Relaxed surfaces of Ni9Be3Si4 (Pm-3m)

Miller indices refer to the conventional cell with roughly a = 5.4 Å. A slab's termination, or an adsorbate's site, needn't be the most stable one. Unless it was free, the lattice is the bulk crystal's, which may come from another functional.

A (110) slab (9 Be, 27 Ni and 12 Si atoms), relaxed in r2SCAN with the first 16 atoms held:
48
Lattice="5.4227 0 0 0 7.6688 0 0 0 23.6067" pbc="T T F"
Ni 0 0 10.824
Si 2.711 0 10.824
Ni 1.384 1.958 10.824
Ni 4.038 1.958 10.824
Be 0 3.834 10.824
Si 2.711 3.834 10.824
Ni 1.384 5.711 10.824
Ni 4.038 5.711 10.824
Si 0 1.917 12.742
Be 2.711 1.917 12.742
Ni 1.384 3.834 12.701
Ni 4.038 3.834 12.701
Si 0 5.752 12.742
Be 2.711 5.752 12.742
Ni 1.384 0 12.782
Ni 4.038 0 12.782
Si 2.711 0 6.901
Ni 0 3.834 6.941
Si 2.711 3.834 6.938
Be 0 0 7.121
Ni 1.426 1.882 7.108
Ni 3.997 1.882 7.108
Ni 1.426 5.786 7.108
Ni 3.997 5.786 7.108
Ni 1.429 0 8.9
Ni 3.993 0 8.9
Si 0 1.885 8.887
Be 2.711 1.934 8.935
Ni 1.36 3.834 8.944
Ni 4.062 3.834 8.944
Be 2.711 5.734 8.935
Si 0 5.784 8.887
Be 0 0 14.646
Ni 1.377 1.879 14.631
Ni 4.046 1.879 14.631
Ni 0 3.834 14.636
Ni 1.377 5.789 14.631
Ni 4.046 5.789 14.631
Si 2.711 0 14.72
Si 2.711 3.834 14.685
Ni 1.287 0 16.488
Ni 4.135 0 16.488
Be 2.711 1.906 16.538
Ni 1.389 3.834 16.542
Ni 4.033 3.834 16.542
Be 2.711 5.763 16.538
Si 0 1.941 16.599
Si 0 5.728 16.599

A (320) slab (21 Be, 63 Ni and 28 Si atoms), relaxed in r2SCAN with the first 40 atoms held:
112
Lattice="5.4227 0 0 0 19.5518 0 0 0 24.1239" pbc="T T F"
Si 0 4.512 10.366
Be 2.711 4.512 10.366
Be 0 14.288 10.366
Si 2.711 14.288 10.366
Ni 1.384 6.4 10.702
Ni 4.038 6.4 10.702
Ni 1.384 16.128 10.734
Ni 4.038 16.128 10.734
Si 0 8.272 11.118
Be 2.711 8.272 11.118
Ni 0 18.048 11.118
Si 2.711 18.048 11.118
Ni 1.384 0.416 11.502
Ni 4.038 0.416 11.502
Ni 1.384 10.144 11.534
Ni 4.038 10.144 11.534
Be 0 2.256 11.87
Si 2.711 2.256 11.87
Si 0 12.032 11.87
Be 2.711 12.032 11.87
Ni 1.384 4.096 12.238
Ni 4.038 4.096 12.238
Ni 1.384 13.92 12.206
Ni 4.038 13.92 12.206
Ni 0 6.016 12.622
Si 2.711 6.016 12.622
Si 0 15.792 12.622
Be 2.711 15.792 12.622
Ni 1.384 7.936 13.006
Ni 4.038 7.936 13.006
Ni 1.384 17.664 13.038
Ni 4.038 17.664 13.038
Si 0 0 13.374
Be 2.711 0 13.374
Be 0 9.776 13.374
Si 2.711 9.776 13.374
Ni 1.384 1.888 13.71
Ni 4.038 1.888 13.71
Ni 1.384 11.616 13.742
Ni 4.038 11.616 13.742
Ni 1.293 7.224 7.151
Ni 4.13 7.224 7.151
Ni 1.379 16.87 7.162
Ni 4.044 16.87 7.162
Si 2.711 18.703 7.261
Be 2.711 9.014 7.413
Si 0 9.064 7.391
Be 0 18.683 7.469
Ni 1.441 0.987 7.835
Ni 3.982 0.987 7.835
Ni 1.401 10.889 7.761
Ni 4.022 10.889 7.761
Ni 0 2.924 8.027
Si 2.711 2.954 8.052
Si 0 12.733 8.093
Be 2.711 12.751 8.11
Ni 1.385 4.847 8.545
Ni 4.037 4.847 8.545
Ni 1.334 14.597 8.515
Ni 4.088 14.597 8.515
Si 2.711 6.718 8.811
Be 0 6.699 8.866
Be 2.711 16.438 8.859
Si 0 16.508 8.884
Ni 1.397 8.611 9.311
Ni 4.026 8.611 9.311
Ni 1.427 18.399 9.251
Ni 3.996 18.399 9.251
Si 0 0.707 9.578
Be 2.711 0.743 9.649
Ni 0 10.53 9.627
Si 2.711 10.542 9.595
Ni 1.359 2.622 10.022
Ni 4.064 2.622 10.022
Ni 1.381 12.454 10.023
Ni 4.042 12.454 10.023
Si 0 3.79 14.147
Be 2.711 3.78 14.1
Ni 0 13.535 14.097
Si 2.711 13.53 14.15
Ni 1.415 5.672 14.512
Ni 4.008 5.672 14.512
Ni 1.374 15.455 14.478
Ni 4.049 15.455 14.478
Be 0 17.352 14.85
Si 0 7.549 14.875
Be 2.711 7.57 14.888
Si 2.711 17.279 14.887
Ni 1.382 9.469 15.207
Ni 4.04 9.469 15.207
Ni 1.434 19.219 15.196
Ni 3.989 19.219 15.196
Si 2.711 1.582 15.686
Be 2.711 11.332 15.679
Si 0 11.313 15.758
Ni 0 1.456 15.894
Ni 1.412 3.486 15.905
Ni 4.01 3.486 15.905
Ni 1.39 13.189 15.978
Ni 4.033 13.189 15.978
Be 0 5.299 16.292
Si 2.711 5.314 16.448
Si 0 15.015 16.398
Be 2.711 15.062 16.352
Ni 1.295 16.93 16.645
Ni 4.128 16.93 16.645
Ni 1.357 7.166 16.651
Ni 4.066 7.166 16.651
Be 2.711 18.589 16.877
Si 0 18.811 16.968
Si 2.711 8.962 17.064
Ni 0 9.23 17.121

A (320) slab (21 Be, 63 Ni and 28 Si atoms), relaxed in r2SCAN with the first 44 atoms held:
112
Lattice="5.4227 0 0 0 19.5518 0 0 0 24.476" pbc="T T F"
Be 0 6.768 10.334
Si 2.711 6.768 10.334
Si 0 16.544 10.334
Be 2.711 16.544 10.334
Ni 1.384 8.608 10.702
Ni 4.038 8.608 10.702
Ni 1.384 18.432 10.67
Ni 4.038 18.432 10.67
Si 0 0.752 11.086
Be 2.711 0.752 11.086
Ni 0 10.528 11.086
Si 2.711 10.528 11.086
Ni 1.384 2.624 11.502
Ni 4.038 2.624 11.502
Ni 1.384 12.448 11.47
Ni 4.038 12.448 11.47
Si 0 4.512 11.838
Be 2.711 4.512 11.838
Be 0 14.288 11.838
Si 2.711 14.288 11.838
Ni 1.384 6.4 12.174
Ni 4.038 6.4 12.174
Ni 1.384 16.128 12.206
Ni 4.038 16.128 12.206
Si 0 8.272 12.59
Be 2.711 8.272 12.59
Ni 0 18.048 12.59
Si 2.711 18.048 12.59
Ni 1.384 0.416 12.974
Ni 4.038 0.416 12.974
Ni 1.384 10.144 13.006
Ni 4.038 10.144 13.006
Be 0 2.256 13.342
Si 2.711 2.256 13.342
Si 0 12.032 13.342
Be 2.711 12.032 13.342
Ni 1.384 4.096 13.71
Ni 4.038 4.096 13.71
Ni 1.384 13.92 13.678
Ni 4.038 13.92 13.678
Ni 0 6.016 14.094
Si 2.711 6.016 14.094
Si 0 15.792 14.094
Be 2.711 15.792 14.094
Ni 1.289 19.238 7.111
Ni 4.134 19.238 7.111
Si 2.711 11.329 7.326
Si 0 1.523 7.353
Be 2.711 1.468 7.374
Be 0 11.409 7.547
Ni 1.406 3.341 7.721
Ni 4.016 3.341 7.721
Ni 1.403 13.086 7.863
Ni 4.019 13.086 7.863
Ni 0 15.032 8.011
Si 0 5.165 8.061
Be 2.711 5.2 8.1
Si 2.711 15.03 8.061
Ni 1.309 7.017 8.54
Ni 4.113 7.017 8.54
Ni 1.389 16.91 8.517
Ni 4.034 16.91 8.517
Be 2.711 8.837 8.76
Si 0 8.884 8.765
Be 0 18.744 8.836
Si 2.711 18.767 8.781
Ni 1.398 10.692 9.086
Ni 4.025 10.692 9.086
Ni 1.397 1.084 9.277
Ni 4.026 1.084 9.277
Ni 0 2.991 9.583
Si 2.711 3.005 9.559
Si 0 12.661 9.606
Be 2.711 12.654 9.615
Ni 1.382 4.898 10.015
Ni 4.041 4.898 10.015
Ni 1.349 14.639 10.001
Ni 4.073 14.639 10.001
Ni 1.381 7.939 14.458
Ni 4.042 7.939 14.458
Ni 1.416 17.685 14.48
Ni 4.007 17.685 14.48
Be 2.711 0.05 14.821
Be 0 9.84 14.82
Si 2.711 9.778 14.859
Si 0 19.544 14.852
Ni 1.344 1.912 15.17
Ni 4.079 1.912 15.17
Ni 1.432 11.714 15.158
Ni 3.99 11.714 15.158
Be 2.711 3.854 15.538
Si 0 3.891 15.605
Si 2.711 13.63 15.658
Ni 0 13.5 15.866
Ni 1.401 15.523 15.881
Ni 4.022 15.523 15.881
Ni 1.427 5.753 16.022
Ni 3.995 5.753 16.022
Be 2.711 7.631 16.347
Be 0 17.378 16.252
Si 0 7.552 16.37
Si 2.711 17.337 16.427
Ni 1.293 9.459 16.625
Ni 4.129 9.459 16.625
Ni 1.422 19.233 16.606
Ni 4.001 19.233 16.606
Be 2.711 11.112 16.847
Si 0 11.338 16.944
Ni 0 1.598 17.149
Si 2.711 1.574 17.128
Ni 1.464 3.509 17.259
Ni 3.958 3.509 17.259

A (211) slab (15 Be, 45 Ni and 20 Si atoms), relaxed in r2SCAN with the first 32 atoms held:
80
Lattice="7.6688 0 0 0 9.3924 0 0 0 24.0125" pbc="T T F"
Ni 1.877 2.331 10.334
Ni 5.792 2.331 10.334
Be 1.917 0 10.358
Be 5.752 0 10.358
Si 1.917 4.696 10.358
Si 5.752 4.696 10.358
Ni 1.958 7.061 10.381
Ni 5.711 7.061 10.381
Ni 0 0.799 11.418
Ni 3.834 0.733 11.465
Be 0 3.131 11.465
Ni 3.834 3.131 11.465
Ni 0 5.462 11.512
Ni 3.834 5.529 11.465
Si 0 7.827 11.465
Si 3.834 7.827 11.465
Ni 1.958 8.593 12.548
Ni 5.711 8.593 12.548
Si 1.917 1.565 12.571
Si 5.752 1.565 12.571
Ni 1.877 3.93 12.595
Ni 5.792 3.93 12.595
Be 1.917 6.262 12.571
Be 5.752 6.262 12.571
Ni 3.834 7.061 13.631
Ni 0 0 13.678
Be 3.834 0 13.678
Ni 3.834 2.331 13.725
Ni 0 2.398 13.678
Si 0 4.696 13.678
Si 3.834 4.696 13.678
Ni 0 6.994 13.678
Si 3.834 4.553 7.042
Ni 3.834 9.26 7.071
Be 0 0.014 7.242
Ni 0 2.349 7.201
Ni 3.834 2.28 7.197
Si 0 4.665 7.215
Ni 3.834 6.838 7.222
Ni 0 7.011 7.192
Si 1.956 7.918 7.925
Si 5.713 7.918 7.925
Be 1.941 3.155 8.013
Be 5.728 3.155 8.013
Ni 1.966 5.488 8.118
Ni 5.703 5.488 8.118
Ni 1.905 0.835 8.163
Ni 5.764 0.835 8.163
Ni 3.834 3.985 9.249
Si 0 1.494 9.253
Si 3.834 1.579 9.296
Ni 0 3.793 9.334
Ni 0 6.162 9.318
Be 3.834 6.267 9.313
Ni 0 8.561 9.268
Ni 3.834 8.592 9.323
Be 1.893 3.217 14.717
Be 5.776 3.217 14.717
Ni 1.897 5.529 14.691
Ni 5.772 5.529 14.691
Ni 1.979 0.897 14.787
Ni 5.69 0.897 14.787
Si 1.906 7.905 14.751
Si 5.763 7.905 14.751
Ni 3.834 3.811 15.854
Ni 0 3.982 15.92
Ni 3.834 8.627 15.896
Si 0 1.55 16.007
Be 0 6.293 15.952
Ni 0 8.636 15.961
Si 3.834 1.51 16.138
Ni 3.834 6.195 16.109
Be 1.9 0.058 16.8
Be 5.768 0.058 16.8
Ni 1.888 2.526 16.763
Ni 5.781 2.526 16.763
Ni 1.814 7.182 16.84
Ni 5.855 7.182 16.84
Si 2.002 4.851 16.876
Si 5.667 4.851 16.876

A (210) slab (15 Be, 45 Ni and 20 Si atoms), relaxed in r2SCAN with the first 28 atoms held:
80
Lattice="5.4227 0 0 0 12.1255 0 0 0 26.0541" pbc="T T F"
Si 0 0 11.195
Be 2.711 0 11.195
Be 0 6.063 11.195
Si 2.711 6.063 11.195
Ni 1.384 1.806 11.84
Ni 4.038 1.806 11.84
Ni 1.384 7.843 11.789
Ni 4.038 7.843 11.789
Si 0 3.638 12.408
Be 2.711 3.638 12.408
Ni 0 9.7 12.408
Si 2.711 9.7 12.408
Ni 1.384 5.469 12.976
Ni 4.038 5.469 12.976
Ni 1.384 11.558 13.027
Ni 4.038 11.558 13.027
Be 0 1.213 13.62
Si 2.711 1.213 13.62
Si 0 7.275 13.62
Be 2.711 7.275 13.62
Ni 1.384 2.993 14.214
Ni 4.038 2.993 14.214
Ni 1.384 9.081 14.265
Ni 4.038 9.081 14.265
Ni 0 4.85 14.833
Si 2.711 4.85 14.833
Si 0 10.913 14.833
Be 2.711 10.913 14.833
Ni 1.289 11.579 7.13
Ni 4.134 11.579 7.13
Ni 0 7.03 7.513
Be 2.711 1.199 7.606
Si 0 1.253 7.61
Si 2.711 7.333 7.63
Ni 1.4 3.024 8.2
Ni 4.022 3.024 8.2
Ni 1.316 9.066 8.2
Ni 4.107 9.066 8.2
Si 0 4.866 8.613
Be 2.711 4.848 8.709
Si 2.711 10.854 8.702
Be 0 10.899 8.784
Ni 1.407 0.57 9.448
Ni 4.015 0.57 9.448
Ni 1.376 6.648 9.42
Ni 4.047 6.648 9.42
Be 2.711 8.492 9.94
Ni 0 2.419 10
Si 2.711 2.462 9.979
Si 0 8.5 9.994
Ni 1.402 10.332 10.549
Ni 4.021 10.332 10.549
Ni 1.356 4.314 10.574
Ni 4.067 4.314 10.574
Ni 1.381 6.72 15.438
Ni 4.041 6.72 15.438
Ni 1.344 0.593 15.451
Ni 4.079 0.593 15.451
Be 2.711 2.41 16.02
Si 0 2.447 16.08
Be 0 8.532 16.081
Si 2.711 8.48 16.073
Ni 1.427 4.242 16.634
Ni 3.996 4.242 16.634
Ni 1.428 10.344 16.612
Ni 3.995 10.344 16.612
Si 0 6.08 17.218
Be 2.711 6.151 17.247
Si 2.711 0.075 17.346
Ni 0 12.043 17.566
Ni 1.414 1.946 17.797
Ni 4.008 1.946 17.797
Ni 1.333 7.94 17.86
Ni 4.089 7.94 17.86
Be 2.711 9.594 18.232
Si 0 9.768 18.346
Be 0 3.758 18.375
Si 2.711 3.699 18.565
Ni 1.387 5.52 18.882
Ni 4.035 5.52 18.882

A (210) slab (15 Be, 45 Ni and 20 Si atoms), relaxed in r2SCAN with the first 32 atoms held:
80
Lattice="5.4227 0 0 0 12.1255 0 0 0 25.5121" pbc="T T F"
Ni 1.384 5.469 10.602
Ni 4.038 5.469 10.602
Ni 1.384 11.558 10.653
Ni 4.038 11.558 10.653
Be 0 1.213 11.247
Si 2.711 1.213 11.247
Si 0 7.275 11.247
Be 2.711 7.275 11.247
Ni 1.384 2.993 11.84
Ni 4.038 2.993 11.84
Ni 1.384 9.081 11.892
Ni 4.038 9.081 11.892
Ni 0 4.85 12.459
Si 2.711 4.85 12.459
Si 0 10.913 12.459
Be 2.711 10.913 12.459
Ni 1.384 0.619 13.027
Ni 4.038 0.619 13.027
Ni 1.384 6.708 13.078
Ni 4.038 6.708 13.078
Si 0 2.425 13.672
Be 2.711 2.425 13.672
Be 0 8.488 13.672
Si 2.711 8.488 13.672
Ni 1.384 4.231 14.317
Ni 4.038 4.231 14.317
Ni 1.384 10.268 14.265
Ni 4.038 10.268 14.265
Ni 0 0 14.884
Si 2.711 0 14.884
Si 0 6.063 14.884
Be 2.711 6.063 14.884
Ni 1.47 0.421 7.202
Ni 3.953 0.421 7.202
Ni 1.291 6.618 7.163
Ni 4.132 6.618 7.163
Ni 0 2.296 7.517
Si 2.711 2.337 7.572
Be 2.711 8.329 7.616
Si 0 8.416 7.621
Ni 1.436 10.174 8.106
Ni 3.987 10.174 8.106
Ni 1.381 4.164 8.248
Ni 4.042 4.164 8.248
Be 0 5.973 8.822
Si 2.711 5.992 8.772
Si 0 11.978 8.793
Be 2.711 12.014 8.871
Ni 1.341 1.787 9.472
Ni 4.082 1.787 9.472
Ni 1.4 7.835 9.484
Ni 4.022 7.835 9.484
Si 0 3.643 10.02
Be 2.711 3.608 10.008
Ni 0 9.72 9.977
Si 2.711 9.712 9.994
Ni 1.38 1.874 15.491
Ni 4.043 1.874 15.491
Ni 1.334 7.897 15.493
Ni 4.089 7.897 15.493
Be 0 3.723 16.083
Si 2.711 3.653 16.112
Si 0 9.823 16.088
Be 2.711 9.819 16.088
Ni 1.426 5.534 16.645
Ni 3.996 5.534 16.645
Ni 1.399 11.716 16.839
Ni 4.024 11.716 16.839
Si 0 1.344 17.375
Be 2.711 1.392 17.386
Si 2.711 7.361 17.361
Ni 0 7.195 17.62
Ni 1.3 3.175 17.838
Ni 4.122 3.175 17.838
Ni 1.382 9.208 17.796
Ni 4.041 9.208 17.796
Be 2.711 4.785 18.264
Be 0 10.853 18.293
Si 0 4.978 18.406
Si 2.711 10.883 18.509

A (221) slab (18 Be, 54 Ni and 24 Si atoms), relaxed in r2SCAN with the first 40 atoms held:
96
Lattice="7.6688 0 0 3.8344 11.5033 0 0 0 25.3252" pbc="T T F"
Ni 3.834 0.626 10.605
Ni 5.711 6.364 10.643
Ni 9.627 6.364 10.643
Ni 7.669 0.598 10.682
Si 1.917 1.917 11.105
Si 5.752 1.917 11.105
Be 3.834 7.669 11.105
Ni 7.669 7.669 11.105
Ni 3.834 3.236 11.528
Ni 7.669 3.209 11.605
Ni 5.711 8.974 11.566
Ni 9.627 8.974 11.566
Be 1.917 4.473 12.009
Be 5.752 4.473 12.009
Si 3.834 10.225 12.009
Si 7.669 10.225 12.009
Ni 3.834 5.738 12.413
Ni 7.669 5.711 12.489
Ni 5.711 11.476 12.451
Ni 9.627 11.476 12.451
Ni 3.834 1.278 12.912
Be 7.669 1.278 12.912
Si 5.752 7.03 12.912
Si 9.586 7.03 12.912
Ni 3.834 8.349 13.336
Ni 1.877 2.583 13.374
Ni 5.792 2.583 13.374
Ni 7.669 8.321 13.412
Si 3.834 3.834 13.816
Si 7.669 3.834 13.816
Be 5.752 9.586 13.816
Be 9.586 9.586 13.816
Ni 3.834 10.851 14.22
Ni 1.877 5.085 14.259
Ni 5.792 5.085 14.259
Ni 7.669 10.824 14.297
Si 1.917 0.639 14.72
Si 5.752 0.639 14.72
Ni 3.834 6.391 14.72
Be 7.669 6.391 14.72
Ni 7.667 2.097 7.153
Ni 3.833 2.128 7.301
Si 1.904 3.334 7.505
Si 5.762 3.335 7.505
Ni 3.833 4.504 8.03
Ni 7.667 4.54 8.017
Ni 5.722 10.326 8.212
Ni 9.612 10.327 8.212
Si 3.833 0.032 8.326
Si 7.668 0.086 8.389
Be 1.925 5.75 8.379
Be 5.741 5.75 8.378
Ni 1.954 1.301 8.778
Ni 5.713 1.303 8.778
Ni 7.668 6.931 8.859
Ni 3.834 7.02 8.922
Si 5.777 8.267 9.238
Si 9.56 8.267 9.238
Be 3.833 2.594 9.373
Ni 7.668 2.564 9.37
Ni 7.668 9.6 9.647
Ni 3.834 9.54 9.689
Ni 1.96 3.862 9.811
Ni 5.708 3.862 9.811
Si 3.834 5.133 10.184
Si 7.669 5.116 10.214
Be 5.751 10.891 10.263
Be 9.587 10.891 10.264
Ni 7.669 1.931 15.132
Ni 5.78 7.72 15.121
Ni 9.558 7.72 15.122
Ni 3.835 1.968 15.199
Be 1.91 3.181 15.567
Be 5.76 3.181 15.567
Si 7.669 9 15.853
Ni 3.834 4.415 16.023
Ni 7.669 4.456 15.982
Ni 5.809 10.232 15.987
Ni 9.529 10.232 15.987
Si 3.835 9.131 16.098
Be 3.835 0.015 16.491
Ni 3.834 11.491 16.625
Ni 7.669 6.985 16.81
Ni 1.966 1.311 16.877
Ni 5.704 1.312 16.878
Si 5.753 5.786 16.854
Si 9.584 5.786 16.857
Ni 3.834 7.013 16.9
Be 5.756 8.208 17.212
Be 9.582 8.209 17.212
Si 3.835 2.483 17.503
Si 7.669 2.458 17.454
Ni 1.946 3.688 17.688
Ni 5.724 3.689 17.688
Be 3.835 5.018 18.054
Ni 7.669 4.994 18.245

A (111) slab (12 Be, 36 Ni and 16 Si atoms), relaxed in r2SCAN with the first 20 atoms held:
64
Lattice="7.6688 0 0 3.8344 6.6414 0 0 0 26.4368" pbc="T T F"
Ni 3.834 2.214 11.719
Ni 7.669 2.261 11.653
Ni 5.792 5.511 11.653
Ni 9.545 5.511 11.653
Ni 0 0 12.452
Be 3.834 0 12.452
Be 1.917 3.321 12.452
Be 5.752 3.321 12.452
Ni 7.669 4.428 13.185
Ni 1.958 1.13 13.252
Ni 5.711 1.13 13.252
Ni 3.834 4.381 13.252
Si 3.834 2.214 14.018
Si 7.669 2.214 14.018
Si 5.752 5.535 14.018
Si 9.586 5.535 14.018
Ni 3.834 0.047 14.784
Ni 1.958 3.297 14.784
Ni 5.711 3.297 14.784
Ni 0 0 14.85
Ni 7.669 2.275 7.264
Ni 5.805 5.504 7.264
Ni 9.533 5.504 7.264
Si 0 0 7.58
Si 3.834 0.061 7.834
Si 1.97 3.29 7.834
Si 5.699 3.29 7.834
Ni 1.825 1.053 8.496
Ni 5.844 1.053 8.496
Ni 3.834 4.534 8.496
Ni 7.669 4.428 8.558
Ni 3.834 2.214 8.996
Be 7.669 2.239 9.413
Be 5.773 5.522 9.413
Be 9.565 5.522 9.413
Ni 0 0 9.995
Ni 3.834 0.021 10.154
Ni 1.936 3.31 10.154
Ni 5.733 3.31 10.154
Si 1.889 1.09 10.882
Si 5.78 1.09 10.882
Si 7.669 4.428 10.87
Si 3.834 4.461 10.882
Ni 7.669 4.428 15.467
Be 1.91 1.103 15.562
Be 5.759 1.103 15.562
Be 3.834 4.436 15.562
Ni 3.834 2.214 16.298
Ni 7.669 2.236 16.334
Ni 5.771 5.523 16.334
Ni 9.567 5.523 16.334
Si 0 0 17.066
Si 3.834 0.04 17.554
Si 1.952 3.301 17.554
Si 5.717 3.301 17.554
Ni 1.862 1.075 17.79
Ni 5.807 1.075 17.79
Ni 7.669 4.428 17.784
Ni 3.834 4.492 17.79
Be 7.669 2.164 18.559
Be 5.708 5.56 18.559
Be 9.63 5.56 18.559
Ni 3.834 2.214 18.681
Ni 0 0 19.202

A (311) slab (21 Be, 63 Ni and 28 Si atoms), relaxed in r2SCAN with the first 44 atoms held:
112
Lattice="7.6688 0 0 3.8344 12.7173 0 0 0 25.425" pbc="T T F"
Ni 3.834 0.025 10.625
Ni 5.792 6.371 10.695
Ni 9.545 6.371 10.695
Ni 3.834 12.668 10.66
Be 3.834 2.312 11.078
Ni 7.669 2.312 11.078
Be 5.752 8.671 11.078
Be 9.586 8.671 11.078
Ni 3.834 4.6 11.53
Ni 7.669 4.674 11.495
Ni 5.711 10.971 11.46
Ni 9.627 10.971 11.46
Si 1.917 0.578 11.895
Si 5.752 0.578 11.895
Si 3.834 6.937 11.895
Si 7.669 6.937 11.895
Ni 1.958 2.903 12.33
Ni 5.711 2.903 12.33
Ni 7.669 9.2 12.295
Ni 3.834 9.273 12.26
Be 1.917 5.203 12.713
Be 5.752 5.203 12.713
Be 3.834 11.561 12.713
Ni 7.669 11.561 12.713
Ni 3.834 1.205 13.13
Ni 5.792 7.503 13.095
Ni 9.545 7.503 13.095
Ni 7.669 1.132 13.165
Si 3.834 3.468 13.53
Si 7.669 3.468 13.53
Si 5.752 9.827 13.53
Si 9.586 9.827 13.53
Ni 3.834 5.732 13.93
Ni 7.669 5.805 13.895
Ni 5.711 12.152 13.965
Ni 9.627 12.152 13.965
Be 1.917 1.734 14.348
Be 5.752 1.734 14.348
Ni 3.834 8.093 14.348
Be 7.669 8.093 14.348
Ni 1.958 4.034 14.73
Ni 5.711 4.034 14.73
Ni 7.669 10.381 14.8
Ni 3.834 10.454 14.765
Si 3.856 4.687 7.239
Si 9.497 10.833 7.177
Ni 3.868 6.943 7.498
Ni 5.749 0.371 7.589
Ni 7.685 6.661 7.645
Ni 1.861 0.403 7.654
Ni 7.903 9.139 7.675
Be 1.922 2.784 7.934
Be 5.729 2.845 7.942
Be 3.813 9.26 7.933
Ni 1.855 5.075 8.209
Ni 5.832 5.115 8.233
Ni 3.792 11.488 8.223
Ni 7.626 11.527 8.29
Si 3.821 1.139 8.446
Si 7.642 1.193 8.509
Si 9.584 7.511 8.489
Si 5.808 7.577 8.457
Ni 7.672 3.474 8.918
Ni 5.798 9.83 8.984
Ni 3.824 3.35 9.075
Ni 9.628 9.768 9.197
Ni 3.829 5.719 9.479
Be 7.68 5.71 9.517
Be 5.716 12.045 9.481
Be 9.576 12.055 9.481
Ni 5.695 1.665 9.82
Ni 3.869 8.089 9.837
Ni 1.968 1.69 9.858
Ni 7.667 8.105 9.881
Si 3.888 10.39 10.229
Si 1.892 4.034 10.26
Si 5.774 4.023 10.256
Si 7.659 10.418 10.292
Si 7.664 12.707 15.146
Si 0.055 0.016 15.196
Si 5.77 6.363 15.181
Si 9.573 6.374 15.184
Ni 7.701 2.308 15.534
Ni 3.841 2.313 15.566
Ni 5.815 8.717 15.576
Ni 9.517 8.742 15.611
Be 5.698 11.088 15.947
Be 9.581 11.081 15.945
Be 3.843 4.701 15.961
Ni 7.66 4.691 15.978
Ni 5.806 0.664 16.245
Ni 1.97 0.588 16.446
Ni 3.85 6.985 16.408
Ni 7.667 7.015 16.428
Si 1.951 2.871 16.931
Si 5.76 2.937 16.923
Si 3.809 9.271 16.879
Si 7.654 9.206 17.018
Ni 7.618 11.554 17.13
Ni 1.959 5.295 17.201
Ni 5.715 5.331 17.227
Ni 3.789 11.667 17.216
Be 7.666 1.213 17.485
Be 5.715 7.613 17.505
Be 9.63 7.558 17.497
Ni 4.057 1.211 17.748
Ni 5.697 10.01 17.773
Ni 9.58 10.034 17.827
Ni 7.699 3.464 17.905
Ni 3.842 3.673 17.851
Si 9.478 12.277 18.247
Si 3.82 5.87 18.384
